Relaxed structures from a DFT study of interstitial H in amorphous In-Ga-Zn oxide (In:Ga:Zn = 1:2:1)

They can include metastable forms and reference structures, such as a clean host or a free molecule. Learned potentials proposed many of the starting structures, and made any amorphous part.

A periodic cell (Ga36HIn18O99Zn18, charge +1), relaxed in HSE06:
172
Lattice="12.8074 0 0 0 12.8074 0 0 0 12.8074" pbc="T T T"
Ga 12.554 8.366 0.135
O 10.101 0.174 0.178
O 4.144 8.488 0.208
O 8.522 2.622 0.306
Ga 1.596 5.533 0.345
Zn 5.91 9.506 0.419
O 11.473 9.876 0.488
Ga 8.364 12.322 0.609
O 6.972 6.577 0.712
O 5.55 11.433 0.678
O 0.371 12.579 0.736
O 2.633 1.846 0.751
In 4.73 6.392 0.808
O 8.55 10.471 0.785
Ga 11.275 5.514 0.852
O 5.595 1.694 1.236
O 11.365 7.337 1.225
Zn 11.767 1.104 1.364
O 1.119 9.169 1.382
O 0.154 5.089 1.511
Ga 1.97 0.37 1.604
In 4.1 3.106 1.622
O 2.735 6.335 1.632
Ga 9.284 3.242 1.845
O 9.745 5.023 1.773
Zn 8.226 6.238 2.033
In 12.526 10.741 2.008
O 5.256 4.778 2.064
O 6.537 8.975 2.183
O 7.861 0.106 2.3
Ga 8.235 9.529 2.365
In 5.529 12.585 2.44
O 10.768 2.387 2.499
O 3.39 12.573 2.641
In 2.388 8.027 2.722
O 11.33 12.344 2.764
O 0.752 1.2 2.899
Ga 10.929 7.805 2.939
O 9.069 7.888 2.907
O 8.025 2.974 3.15
Zn 0.428 5.576 3.379
O 3.336 9.721 3.388
Zn 9.557 12.361 3.37
O 3.235 2.827 3.507
O 11.538 9.425 3.484
O 4.573 7.157 3.602
O 0.956 11.432 3.64
Ga 5.581 5.536 3.677
Ga 7.633 1.326 3.817
O 8.948 10.538 3.753
Ga 1.474 2.549 3.924
O 7.429 5.754 3.866
In 5.287 9.111 3.878
Ga 2.754 11.383 3.927
O 6.113 11.076 3.994
Ga 11.373 2.957 4.137
O 0.194 3.823 4.133
O 11.657 6.585 4.112
Ga 12.546 12.761 4.133
O 5.837 1.159 4.168
O 1.649 6.827 4.403
Zn 8.306 4.163 4.639
Zn 8.192 7.275 4.813
O 8.946 0.605 4.889
O 10.207 4.133 5.008
Ga 10.775 10.016 5.05
O 11.819 1.408 5.052
O 4.72 4.871 5.133
Zn 3.416 6.301 5.097
In 4.001 1.723 5.176
O 6.965 8.677 5.218
Ga 7.753 10.415 5.182
O 3.613 12.315 5.339
H 6.474 2.633 5.388
O 1.864 1.803 5.553
Ga 10.866 5.742 5.583
O 11.661 11.572 5.582
Zn 5.255 11.447 5.765
O 7.114 3.172 5.877
O 1.51 9.397 5.958
O 9.591 6.959 6.091
In 0.467 7.532 6.139
O 4.59 9.531 6.098
O 9.293 9.811 6.152
O 11.703 8.948 6.39
In 10.488 0.645 6.5
O 6.997 11.427 6.499
O 12.294 5.71 6.71
O 3.893 7.119 6.843
Ga 0.155 10.509 6.761
O 1.207 12.032 6.758
O 4.557 2.613 6.942
Ga 0.96 1.04 6.965
In 5.6 4.458 7.015
O 6.802 6.182 6.996
Ga 2.989 8.85 6.976
In 5.965 8.101 7.078
Zn 3.037 11.87 7.199
Ga 9.779 8.426 7.286
O 9.588 2.301 7.595
Zn 7.635 2.382 7.612
O 12.157 1.156 7.776
O 1.665 7.598 7.945
O 9.59 12.23 7.944
O 1.827 4.748 7.987
Ga 7.797 11.981 7.991
Zn 3.053 3.239 8.132
O 2.185 1.493 8.246
Ga 0.066 4.982 8.346
Ga 3.002 6.21 8.307
O 8.005 8.095 8.255
O 3.055 10.167 8.294
O 4.649 12.238 8.288
O 7.235 4.053 8.538
Ga 7.963 6.086 8.453
Zn 10.112 3.765 8.743
O 4.396 4.936 8.652
O 9.755 5.668 8.683
O 0.094 10.215 8.667
O 7.383 0.836 8.792
O 5.275 8.774 8.905
O 10.378 8.717 8.994
Zn 9.395 1.044 9.142
Ga 4.968 10.594 9.113
O 12.015 3.601 9.43
O 7.023 11.014 9.414
Ga 1.731 10.466 9.546
In 3.549 0.762 9.584
Zn 12.466 1.502 9.605
O 12.469 6.253 9.553
In 8.138 9.297 10.021
Ga 11.551 9.894 9.95
O 3.076 6.703 10.124
O 3.446 2.837 10.221
O 2.141 12.108 10.172
In 10.589 6.885 10.282
In 1.112 7.448 10.32
O 9.121 3.016 10.413
Ga 7.566 3.978 10.371
O 7.647 5.845 10.358
Zn 6.605 12.803 10.399
O 10.645 0.874 10.544
In 4.452 4.613 10.771
In 4.465 8.216 10.838
O 9.878 10.618 10.796
O 1.982 9.261 10.894
O 4.519 10.43 10.894
O 12.396 11.4 11.041
O 4.87 0.424 11.134
O 11.989 8.452 11.07
O 0.76 1.335 11.155
Ga 12.028 4.044 11.296
O 6.236 3.337 11.445
O 9.074 7.895 11.459
O 6.616 8.723 11.465
Ga 10.785 12.094 11.505
O 5.287 6.332 11.569
O 0.952 4.425 11.705
Ga 1.067 12.377 11.716
In 2.109 2.749 11.808
O 10.97 5.453 11.841
Ga 7.259 6.982 11.78
Ga 9.845 2.044 11.885
O 7.542 0.44 12.04
Ga 4.34 11.796 12.145
O 0.993 7.099 12.386
O 11.375 2.802 12.529
Zn 9.815 9.392 12.494
Ga 6.751 2.043 12.697
O 3.371 4.426 12.729
Zn 2.502 9.618 12.789
O 2.6 11.675 12.801

A periodic cell (Ga36HIn18O99Zn18, charge -1), relaxed in r2SCAN:
172
Lattice="12.8074 0 0 0 12.8074 0 0 0 12.8074" pbc="T T T"
O 10.004 0.156 0.112
Ga 12.589 8.303 0.129
O 8.485 2.615 0.317
Ga 1.622 5.447 0.295
O 4.131 8.468 0.252
Zn 5.931 9.561 0.354
O 11.454 9.781 0.506
Ga 8.224 12.277 0.455
O 7.002 6.509 0.713
O 8.495 10.43 0.68
O 5.558 11.479 0.661
O 2.53 1.919 0.806
In 4.76 6.367 0.817
O 0.322 12.592 0.759
Ga 11.281 5.397 0.864
O 5.56 1.724 1.23
O 11.458 7.228 1.21
Zn 11.702 1.118 1.329
O 1.127 9.164 1.324
O 0.188 4.979 1.484
Ga 1.919 0.408 1.632
In 4.056 3.105 1.646
O 2.735 6.226 1.632
O 9.73 4.966 1.788
Ga 9.171 3.187 1.917
O 5.291 4.728 2.044
Zn 8.281 6.296 2.049
In 12.474 10.761 1.971
O 7.808 0.055 2.127
O 6.549 8.987 2.125
Ga 8.252 9.564 2.331
In 5.653 12.644 2.442
O 10.699 2.347 2.528
O 3.402 12.565 2.541
In 2.413 7.99 2.624
O 9.127 7.948 2.724
O 11.228 12.361 2.769
Ga 10.951 7.797 2.88
O 0.736 1.196 2.966
O 7.941 2.97 3.24
Zn 0.46 5.562 3.327
O 3.353 9.679 3.316
Zn 9.361 12.561 3.26
O 4.601 7.126 3.515
O 11.585 9.4 3.465
O 3.218 2.826 3.556
Ga 5.612 5.5 3.644
O 0.926 11.415 3.578
O 8.985 10.585 3.745
In 5.319 9.084 3.837
Ga 2.745 11.348 3.784
O 7.45 5.777 3.854
Ga 1.459 2.551 3.989
O 6.179 11.033 3.98
Ga 11.358 2.937 4.139
O 0.171 3.833 4.146
O 11.685 6.57 4.056
Ga 12.49 12.735 4.122
O 5.737 1.04 4.245
O 1.671 6.82 4.37
Ga 7.42 1.696 4.496
Zn 8.32 4.22 4.696
O 8.866 0.638 4.941
Ga 10.67 10.045 4.928
O 10.223 4.138 5.017
Zn 3.437 6.31 5.049
O 11.823 1.406 5.081
O 4.728 4.872 5.101
In 3.988 1.7 5.234
Zn 7.982 7.037 5.215
O 6.972 8.657 5.227
Ga 7.739 10.428 5.177
O 3.579 12.235 5.204
Ga 10.928 5.742 5.543
O 11.588 11.555 5.525
O 1.854 1.881 5.661
Zn 5.25 11.473 5.684
O 7.181 3.06 5.83
O 1.508 9.435 5.939
O 4.616 9.56 6.047
O 9.664 6.947 6.101
In 0.515 7.556 6.132
O 9.273 9.808 6.146
O 11.687 8.952 6.359
In 10.432 0.573 6.474
O 6.963 11.482 6.489
O 1.098 12.081 6.63
O 12.357 5.717 6.678
Ga 0.096 10.525 6.717
O 6.899 6.16 6.828
O 3.926 7.177 6.762
In 5.67 4.375 6.931
Ga 3.032 8.944 6.949
Ga 0.835 1.073 6.98
O 4.454 2.669 6.999
Zn 2.953 11.932 7.043
In 5.961 8.121 7.107
Ga 9.878 8.442 7.243
H 3.501 0.566 7.458
O 9.661 2.304 7.595
Zn 7.731 2.411 7.564
O 12.029 0.974 7.815
O 1.884 4.85 7.926
O 9.539 12.172 7.941
O 1.761 7.694 7.966
Ga 7.725 11.997 8.047
Zn 2.931 3.245 8.075
O 7.994 8.011 8.223
O 3.112 10.369 8.18
Ga 0.112 4.974 8.33
Ga 3.101 6.269 8.264
Ga 7.998 6.042 8.412
O 1.666 1.78 8.494
O 7.298 4.094 8.506
O 4.576 5.115 8.573
O 0.113 10.202 8.643
O 9.8 5.637 8.675
O 7.476 0.919 8.811
Zn 10.17 3.738 8.755
O 5.134 12.341 8.834
O 5.143 8.764 8.911
O 10.38 8.698 8.997
Zn 9.495 0.992 9.113
Ga 5.221 10.589 9.298
In 3.429 0.753 9.393
O 12.071 3.598 9.417
O 7.169 10.813 9.355
Zn 12.667 1.536 9.538
O 12.497 6.295 9.471
Ga 1.792 10.467 9.47
O 3.487 2.911 10.048
In 8.282 9.213 9.995
Ga 11.595 9.882 9.961
O 3.098 6.614 10.133
O 2.066 12.127 10.109
Zn 6.272 0.381 10.276
O 7.675 5.848 10.345
In 10.632 6.815 10.294
In 1.156 7.436 10.288
O 9.178 3.064 10.444
Ga 7.602 3.981 10.361
O 10.697 0.898 10.544
In 4.474 4.673 10.671
O 2.125 9.234 10.802
O 9.938 10.583 10.793
In 4.431 8.209 10.873
O 4.582 10.445 11.024
O 12.06 8.425 11.055
O 12.411 11.359 11.091
O 0.753 1.351 11.245
O 4.535 0.668 11.263
Ga 12.082 3.913 11.327
O 6.237 3.325 11.38
O 6.65 8.704 11.441
O 9.135 7.83 11.482
Ga 10.788 12.104 11.47
O 5.315 6.348 11.571
In 2.269 2.682 11.727
O 1.009 4.339 11.658
Ga 1.062 12.379 11.716
O 11.047 5.37 11.832
Ga 7.265 6.965 11.783
O 7.407 0.47 11.899
Ga 9.818 2.011 11.896
Ga 4.311 11.905 12.17
O 1.063 7.055 12.361
Zn 9.806 9.357 12.505
O 11.36 2.745 12.601
Ga 6.718 2.061 12.694
O 3.426 4.4 12.673
Zn 2.524 9.642 12.755
O 2.548 11.654 12.771

A periodic cell (Ga36HIn18O99Zn18, charge -1), relaxed in HSE06:
172
Lattice="12.8074 0 0 0 12.8074 0 0 0 12.8074" pbc="T T T"
O 10.019 0.155 0.105
Ga 12.594 8.306 0.131
O 4.14 8.452 0.225
O 8.492 2.601 0.312
Ga 1.617 5.462 0.305
Zn 5.915 9.555 0.354
O 11.473 9.786 0.509
Ga 8.244 12.282 0.457
O 6.983 6.503 0.703
O 8.508 10.437 0.681
O 5.538 11.475 0.67
O 2.548 1.915 0.808
In 4.744 6.351 0.794
O 0.337 12.589 0.772
Ga 11.277 5.415 0.86
O 5.567 1.732 1.229
O 11.458 7.239 1.207
Zn 11.679 1.084 1.331
O 1.135 9.154 1.334
O 0.182 5.004 1.486
Ga 1.919 0.419 1.645
O 2.736 6.26 1.624
In 4.065 3.098 1.654
O 9.72 4.968 1.761
Ga 9.181 3.188 1.903
Zn 8.267 6.301 2.045
In 12.482 10.755 1.978
O 7.808 0.041 2.125
O 5.259 4.743 2.055
O 6.548 8.995 2.125
Ga 8.249 9.571 2.325
In 5.657 12.644 2.434
O 10.715 2.362 2.51
O 3.4 12.553 2.534
In 2.407 7.996 2.644
O 9.128 7.956 2.689
O 11.228 12.351 2.772
Ga 10.943 7.806 2.871
O 0.749 1.189 2.982
O 7.959 2.961 3.23
Zn 0.448 5.563 3.341
O 3.353 9.675 3.329
Zn 9.351 12.546 3.28
O 4.599 7.138 3.542
O 11.57 9.403 3.463
O 3.226 2.806 3.557
Ga 5.604 5.514 3.648
O 0.93 11.414 3.577
O 8.974 10.576 3.75
In 5.321 9.086 3.83
Ga 2.75 11.349 3.784
O 7.443 5.777 3.861
Ga 1.47 2.542 4.001
O 11.666 6.572 4.044
O 6.175 11.024 3.978
Ga 11.367 2.937 4.125
O 0.184 3.822 4.139
Ga 12.489 12.729 4.119
O 5.739 1.04 4.232
O 1.665 6.834 4.377
Ga 7.418 1.7 4.49
Zn 8.327 4.209 4.68
O 8.868 0.655 4.944
Ga 10.681 10.043 4.939
O 10.235 4.144 4.998
O 11.812 1.401 5.06
O 4.734 4.891 5.11
Zn 3.443 6.33 5.064
In 3.995 1.69 5.235
Zn 7.958 7.024 5.245
O 6.958 8.651 5.237
Ga 7.739 10.408 5.179
O 3.584 12.233 5.208
Ga 10.927 5.748 5.534
O 11.598 11.551 5.527
O 1.865 1.871 5.664
Zn 5.253 11.448 5.681
O 7.181 3.063 5.822
O 1.501 9.433 5.949
O 9.655 6.933 6.112
In 0.515 7.563 6.142
O 4.609 9.547 6.054
O 9.278 9.787 6.136
O 11.689 8.947 6.358
In 10.442 0.601 6.471
O 6.971 11.463 6.487
O 1.094 12.083 6.65
O 12.35 5.732 6.676
Ga 0.098 10.527 6.721
O 3.924 7.178 6.789
In 5.662 4.377 6.932
O 6.876 6.17 6.858
Ga 0.857 1.073 6.992
O 4.456 2.672 6.98
Ga 3.023 8.94 6.958
Zn 2.951 11.921 7.047
In 5.948 8.127 7.111
Ga 9.879 8.434 7.244
H 3.506 0.568 7.477
O 9.661 2.318 7.595
Zn 7.734 2.42 7.561
O 12.039 1.019 7.798
O 1.875 4.846 7.93
O 9.544 12.188 7.91
O 1.749 7.683 7.951
Ga 7.737 11.991 8.034
Zn 2.949 3.249 8.096
O 7.994 8.014 8.227
O 3.096 10.355 8.183
Ga 0.11 4.995 8.327
Ga 3.09 6.26 8.268
Ga 7.992 6.053 8.426
O 1.688 1.774 8.502
O 7.288 4.099 8.503
O 4.54 5.069 8.579
O 0.104 10.21 8.645
O 9.789 5.647 8.698
O 7.477 0.907 8.794
Zn 10.167 3.746 8.77
O 5.132 12.321 8.83
O 5.161 8.771 8.915
O 10.381 8.698 8.993
Zn 9.491 0.992 9.094
Ga 5.247 10.584 9.315
In 3.433 0.737 9.408
O 12.074 3.622 9.418
O 7.194 10.814 9.356
Zn 12.685 1.559 9.532
O 12.502 6.309 9.475
Ga 1.783 10.469 9.47
In 8.285 9.204 9.992
Ga 11.595 9.881 9.963
O 3.479 2.897 10.084
O 3.099 6.64 10.119
O 2.065 12.126 10.108
Zn 6.287 0.364 10.268
O 7.655 5.846 10.345
In 10.639 6.829 10.293
In 1.159 7.441 10.294
O 9.165 3.072 10.441
Ga 7.593 3.984 10.354
O 10.676 0.9 10.537
In 4.471 4.652 10.679
O 2.102 9.238 10.798
O 9.947 10.584 10.786
In 4.446 8.199 10.864
O 4.589 10.43 11.028
O 12.055 8.429 11.057
O 12.411 11.37 11.088
O 4.553 0.64 11.25
O 0.764 1.345 11.247
Ga 12.083 3.938 11.323
O 6.241 3.319 11.379
O 6.652 8.691 11.431
O 9.135 7.837 11.469
Ga 10.79 12.111 11.453
O 5.301 6.33 11.56
In 2.251 2.688 11.746
O 1.008 4.341 11.678
Ga 1.066 12.376 11.72
O 11.054 5.391 11.829
Ga 7.26 6.961 11.781
O 7.408 0.461 11.908
Ga 9.823 2.024 11.881
Ga 4.307 11.893 12.168
O 1.059 7.059 12.355
Zn 9.821 9.368 12.499
O 11.358 2.758 12.57
Ga 6.724 2.053 12.69
O 3.422 4.405 12.686
Zn 2.526 9.627 12.747
O 2.547 11.639 12.755

A periodic cell (Ga36HIn18O99Zn18, charge -1), relaxed in r2SCAN:
172
Lattice="12.8074 0 0 0 12.8074 0 0 0 12.8074" pbc="T T T"
Ga 6.789 2.103 0.022
Zn 2.517 9.636 -0.001
O 9.976 0.144 0.089
Ga 12.578 8.326 0.135
O 4.157 8.509 0.23
Ga 1.61 5.479 0.345
O 8.533 2.692 0.359
Zn 5.978 9.53 0.402
Ga 8.189 12.269 0.422
O 11.44 9.806 0.497
O 6.99 6.55 0.718
O 8.472 10.419 0.673
O 5.613 11.457 0.66
O 0.353 12.57 0.722
O 2.566 1.881 0.794
In 4.727 6.405 0.821
Ga 11.281 5.434 0.89
O 11.466 7.257 1.244
Zn 11.829 1.213 1.342
O 5.568 1.749 1.289
O 1.11 9.18 1.358
O 0.176 4.993 1.527
Ga 1.97 0.348 1.597
In 4.052 3.135 1.63
O 2.719 6.311 1.659
O 9.747 5.015 1.845
Ga 9.208 3.232 1.965
O 5.29 4.766 2.031
In 12.476 10.78 1.969
O 7.813 0.057 2.107
Zn 8.274 6.331 2.051
O 6.559 8.993 2.186
Ga 8.266 9.58 2.346
O 10.725 2.374 2.545
In 5.67 12.631 2.458
O 3.425 12.611 2.628
In 2.38 8.035 2.708
O 11.241 12.374 2.748
O 0.694 1.235 2.846
O 9.137 7.965 2.754
Ga 10.959 7.816 2.919
O 7.944 2.985 3.249
Zn 9.377 12.591 3.234
Zn 0.443 5.562 3.363
O 3.338 9.729 3.365
O 3.181 2.898 3.518
O 11.601 9.425 3.482
Ga 5.613 5.532 3.634
O 4.589 7.154 3.551
O 0.956 11.48 3.581
O 8.999 10.614 3.744
Ga 1.429 2.551 3.914
O 7.449 5.8 3.853
In 5.301 9.114 3.889
Ga 2.767 11.402 3.889
O 6.153 11.053 4.026
O 11.694 6.605 4.126
Ga 12.494 12.769 4.086
O 5.766 1.056 4.222
Ga 11.344 2.946 4.172
O 0.161 3.834 4.182
O 1.665 6.793 4.391
Ga 7.449 1.692 4.506
Zn 8.288 4.238 4.707
O 8.931 0.678 4.925
O 10.194 4.137 5.032
Zn 3.429 6.258 5.042
Ga 10.696 10.069 4.957
O 11.824 1.401 5.066
In 3.98 1.698 5.127
O 4.753 4.861 5.084
Zn 7.97 7.059 5.213
Ga 7.748 10.45 5.163
O 6.967 8.678 5.26
O 3.599 12.273 5.33
O 1.834 1.72 5.505
Ga 10.89 5.73 5.575
O 11.657 11.56 5.556
Zn 5.291 11.506 5.817
O 7.207 3.044 5.853
O 1.484 9.368 5.911
O 9.634 6.94 6.125
In 0.452 7.506 6.108
O 4.591 9.556 6.093
O 9.277 9.816 6.144
O 11.669 8.943 6.372
O 7.079 11.599 6.434
In 10.487 0.573 6.495
O 12.307 5.678 6.714
Ga 0.123 10.475 6.744
O 6.888 6.127 6.835
O 3.903 7.129 6.761
O 1.216 11.97 6.767
Ga 0.957 0.979 6.94
O 4.419 2.63 6.89
In 5.671 4.315 6.916
Ga 2.979 8.837 6.933
In 5.94 8.077 7.106
Zn 3.046 11.727 7.163
Ga 9.851 8.445 7.253
O 9.7 2.27 7.627
Zn 7.762 2.379 7.578
O 12.157 1.046 7.772
O 1.845 4.761 7.924
O 1.679 7.569 7.924
Ga 7.816 11.966 8.04
O 9.637 12.142 7.968
Zn 3.008 3.235 8.102
Ga 3.046 6.203 8.238
O 7.991 7.992 8.227
O 4.686 12.114 8.168
O 2.027 1.54 8.323
O 3.024 10.095 8.28
Ga 0.09 4.947 8.353
Ga 7.991 6.019 8.414
O 7.309 4.066 8.518
O 4.517 5.029 8.534
O 9.79 5.609 8.701
O 0.092 10.159 8.667
O 7.532 0.857 8.803
Zn 10.174 3.715 8.788
O 5.21 8.713 8.922
O 10.354 8.686 9.004
H 5.249 1.736 9.102
Ga 5.129 10.585 9.132
Zn 9.505 0.964 9.154
O 7.06 10.812 9.244
In 3.622 0.787 9.44
O 12.079 3.551 9.45
Zn 12.62 1.464 9.549
O 12.479 6.236 9.536
Ga 1.748 10.448 9.537
In 8.196 9.233 9.983
Ga 11.557 9.864 9.956
O 3.341 3.035 10.131
O 3.091 6.618 10.099
O 2.151 12.111 10.111
Zn 6.262 1.068 10.309
In 10.605 6.813 10.308
In 1.138 7.421 10.299
Ga 7.606 3.97 10.378
O 7.651 5.831 10.357
O 10.75 0.879 10.545
O 9.175 3.023 10.47
In 4.391 4.729 10.675
O 9.913 10.592 10.784
In 4.428 8.252 10.853
O 2.081 9.217 10.88
O 4.573 10.484 10.889
O 12.025 8.413 11.064
O 12.434 11.343 11.073
O 0.763 1.324 11.191
O 4.579 0.611 11.309
Ga 12.044 3.918 11.348
O 6.258 3.217 11.372
O 9.102 7.839 11.47
O 6.636 8.717 11.456
Ga 10.815 12.084 11.489
O 5.293 6.358 11.572
O 0.952 4.361 11.729
Ga 1.11 12.362 11.69
In 2.188 2.705 11.778
Ga 7.255 6.971 11.782
O 7.439 0.572 11.91
Ga 9.816 1.963 11.933
O 10.991 5.358 11.867
Ga 4.374 11.841 12.15
O 1.036 7.062 12.377
Zn 9.791 9.36 12.49
O 11.378 2.7 12.614
O 3.376 4.456 12.739
O 2.602 11.651 12.806

A periodic cell (Ga36HIn18O99Zn18, charge -1), relaxed in HSE06:
172
Lattice="12.8074 0 0 0 12.8074 0 0 0 12.8074" pbc="T T T"
Ga 6.811 2.07 0.029
O 9.999 0.144 0.073
Ga 12.585 8.327 0.142
O 4.16 8.493 0.206
O 8.55 2.668 0.361
Ga 1.611 5.486 0.362
Zn 5.96 9.525 0.407
Ga 8.224 12.268 0.427
O 11.457 9.806 0.505
O 6.973 6.54 0.71
O 8.489 10.422 0.678
O 5.576 11.445 0.677
O 0.37 12.572 0.733
O 2.581 1.886 0.794
In 4.712 6.389 0.803
Ga 11.282 5.449 0.888
O 11.472 7.264 1.247
Zn 11.827 1.2 1.347
O 5.579 1.754 1.294
O 1.117 9.179 1.364
O 0.173 5.013 1.532
Ga 1.969 0.366 1.606
In 4.065 3.129 1.635
O 2.721 6.345 1.659
O 9.739 5.016 1.817
Ga 9.224 3.232 1.956
O 5.266 4.779 2.04
Zn 8.265 6.337 2.048
In 12.48 10.782 1.972
O 7.817 0.038 2.107
O 6.561 9.001 2.189
Ga 8.264 9.587 2.345
O 10.749 2.396 2.535
In 5.676 12.627 2.451
O 3.422 12.597 2.612
In 2.373 8.047 2.716
O 9.141 7.973 2.72
O 11.242 12.37 2.751
O 0.704 1.232 2.86
Ga 10.954 7.827 2.913
O 7.966 2.972 3.241
Zn 9.37 12.574 3.26
Zn 0.435 5.563 3.377
O 3.339 9.723 3.376
O 3.192 2.868 3.515
O 11.587 9.433 3.482
Ga 5.613 5.547 3.632
O 4.599 7.166 3.567
O 0.956 11.478 3.581
O 8.988 10.604 3.755
Ga 1.443 2.54 3.929
O 7.449 5.8 3.86
In 5.304 9.117 3.885
Ga 2.769 11.402 3.877
O 6.153 11.044 4.026
O 11.68 6.611 4.118
Ga 12.491 12.762 4.088
O 5.77 1.051 4.214
Ga 11.36 2.948 4.168
O 0.18 3.826 4.182
O 1.659 6.813 4.39
Ga 7.447 1.695 4.502
Zn 8.3 4.227 4.69
O 8.929 0.69 4.935
O 10.21 4.145 5.016
Zn 3.436 6.282 5.039
Ga 10.706 10.065 4.973
O 11.815 1.396 5.055
In 3.988 1.689 5.128
O 4.759 4.883 5.083
Zn 7.946 7.043 5.249
Ga 7.749 10.433 5.175
O 6.955 8.675 5.275
O 3.601 12.268 5.322
O 1.845 1.711 5.515
Ga 10.89 5.739 5.569
O 11.663 11.557 5.563
O 7.207 3.051 5.842
Zn 5.295 11.491 5.806
O 1.477 9.369 5.92
O 9.627 6.929 6.135
In 0.45 7.514 6.11
O 4.583 9.551 6.097
O 9.283 9.799 6.142
O 11.673 8.939 6.372
O 7.081 11.584 6.438
In 10.493 0.6 6.503
O 12.302 5.694 6.713
Ga 0.125 10.478 6.749
O 3.899 7.135 6.768
O 1.218 11.969 6.79
O 4.422 2.65 6.861
In 5.664 4.326 6.906
O 6.869 6.14 6.862
Ga 2.97 8.831 6.933
Ga 0.977 0.976 6.957
In 5.924 8.083 7.111
Zn 3.052 11.69 7.146
Ga 9.849 8.434 7.258
O 9.698 2.289 7.629
Zn 7.762 2.396 7.573
O 12.169 1.073 7.761
O 1.839 4.753 7.926
O 1.67 7.556 7.904
Ga 7.803 11.981 8.04
O 9.619 12.179 7.951
Zn 3.03 3.234 8.117
Ga 3.029 6.199 8.221
O 7.991 7.989 8.239
O 4.68 12.085 8.17
O 2.047 1.541 8.331
Ga 0.092 4.964 8.349
O 3.009 10.075 8.28
Ga 7.981 6.026 8.436
O 7.301 4.075 8.518
O 4.496 5.021 8.521
O 9.777 5.619 8.729
O 0.082 10.162 8.668
O 7.507 0.869 8.8
Zn 10.174 3.727 8.805
O 5.217 8.718 8.923
O 10.357 8.681 9.002
Zn 9.48 0.984 9.149
H 5.181 1.733 9.065
Ga 5.151 10.583 9.144
O 7.079 10.803 9.239
In 3.615 0.753 9.438
O 12.082 3.574 9.453
O 12.487 6.247 9.538
Ga 1.741 10.441 9.532
Zn 12.613 1.479 9.553
In 8.197 9.224 9.982
Ga 11.56 9.855 9.959
O 3.088 6.631 10.081
O 2.147 12.098 10.102
O 3.337 3.06 10.161
Zn 6.239 1.122 10.312
In 10.613 6.822 10.31
In 1.139 7.416 10.314
Ga 7.599 3.96 10.374
O 7.632 5.817 10.37
O 10.742 0.881 10.528
O 9.173 3.022 10.47
In 4.329 4.771 10.659
In 4.444 8.252 10.847
O 9.925 10.59 10.778
O 2.064 9.21 10.871
O 4.58 10.472 10.891
O 12.023 8.412 11.071
O 12.439 11.348 11.075
O 0.784 1.316 11.184
O 4.573 0.591 11.295
Ga 12.053 3.936 11.348
O 6.288 3.143 11.353
O 6.64 8.704 11.45
O 9.102 7.843 11.457
Ga 10.821 12.089 11.465
O 5.276 6.347 11.563
O 0.958 4.358 11.749
Ga 1.119 12.357 11.689
In 2.184 2.706 11.788
Ga 7.255 6.967 11.783
O 7.437 0.539 11.929
Ga 9.832 1.968 11.924
O 11.006 5.373 11.867
Ga 4.37 11.834 12.148
O 1.035 7.061 12.38
Zn 9.806 9.368 12.484
O 11.389 2.703 12.59
O 3.368 4.473 12.761
Zn 2.518 9.627 12.795
O 2.599 11.639 12.784
